Relaxed crystal structures

Sr8Rh16B16F (C2), no spin, relaxed in r2SCAN:
{"group": "I2", "cell": {"a": 9.402, "b": 10.703, "c": 12.164, "beta": 89.55}, "sites": [["Sr", "2a", 0, 0.095, 0], ["Sr", "2b", 0.5, 0.6275, 0], ["Sr", "4c", 0.4998, 0.1322, 0.2491], ["Sr", "4c", 0.251, 0.876, 0.1247], ["Sr", "4c", 0.7383, 0.8699, 0.3795], ["Rh", "2a", 0, 0.5061, 0], ["Rh", "2a", 0, 0.7589, 0], ["Rh", "2b", 0.5, 0.9979, 0], ["Rh", "2b", 0.5, 0.2589, 0], ["Rh", "4c", 0.5044, 0.4963, 0.2488], ["Rh", "4c", 0.4985, 0.7573, 0.2455], ["Rh", "4c", 0.2543, 0.5095, 0.127], ["Rh", "4c", 0.7533, 0.5077, 0.3731], ["Rh", "4c", 0.253, 0.246, 0.1269], ["Rh", "4c", 0.7505, 0.2465, 0.376], ["B", "4c", 0.3294, 0.1273, -0.0005], ["B", "4c", 0.3279, 0.1286, 0.4992], ["B", "4c", 0.8249, 0.1249, 0.2533], ["B", "4c", 0.1695, 0.1244, 0.2461], ["B", "4c", 0.5771, 0.8769, 0.1223], ["B", "4c", 0.9195, 0.8747, 0.1278], ["B", "4c", 0.0742, 0.8769, 0.3749], ["B", "4c", 0.4054, 0.8889, 0.347], ["F", "2a", 0, 0.3041, 0]]}

Sr8Rh16B16O (C2), no spin, relaxed in r2SCAN:
{"group": "I2", "cell": {"a": 9.411, "b": 10.806, "c": 11.962, "beta": 89.95}, "sites": [["Sr", "2a", 0, 0.098, 0], ["Sr", "2b", 0.5, 0.6191, 0], ["Sr", "4c", 0.5, 0.1212, 0.2528], ["Sr", "4c", 0.2532, 0.871, 0.1288], ["Sr", "4c", 0.7467, 0.8686, 0.3793], ["Rh", "2a", 0, 0.5177, 0], ["Rh", "2a", 0, 0.7612, 0], ["Rh", "2b", 0.5, 0.9892, 0], ["Rh", "2b", 0.5, 0.2487, 0], ["Rh", "4c", 0.502, 0.4901, 0.247], ["Rh", "4c", 0.501, 0.7487, 0.251], ["Rh", "4c", 0.2499, 0.4993, 0.1238], ["Rh", "4c", 0.7528, 0.5017, 0.3721], ["Rh", "4c", 0.2532, 0.2356, 0.1256], ["Rh", "4c", 0.7515, 0.244, 0.3755], ["B", "4c", 0.3304, 0.1184, -0.0001], ["B", "4c", 0.3246, 0.1297, 0.4967], ["B", "4c", 0.8277, 0.1208, 0.2531], ["B", "4c", 0.1697, 0.1182, 0.2502], ["B", "4c", 0.5767, 0.8717, 0.1281], ["B", "4c", 0.9198, 0.8728, 0.1275], ["B", "4c", 0.079, 0.8689, 0.3757], ["B", "4c", 0.4226, 0.8569, 0.391], ["O", "2a", 0, 0.3226, 0]]}

SrRh2B2 (Fddd), relaxed in PBEsol:
{"group": "Fddd", "origin": 2, "cell": {"a": 5.993, "b": 9.328, "c": 10.588}, "sites": [["Sr", "8a", 0.125, 0.125, 0.125], ["Rh", "16g", 0.125, 0.125, 0.4947], ["B", "16f", 0.125, 0.4522, 0.125]]}
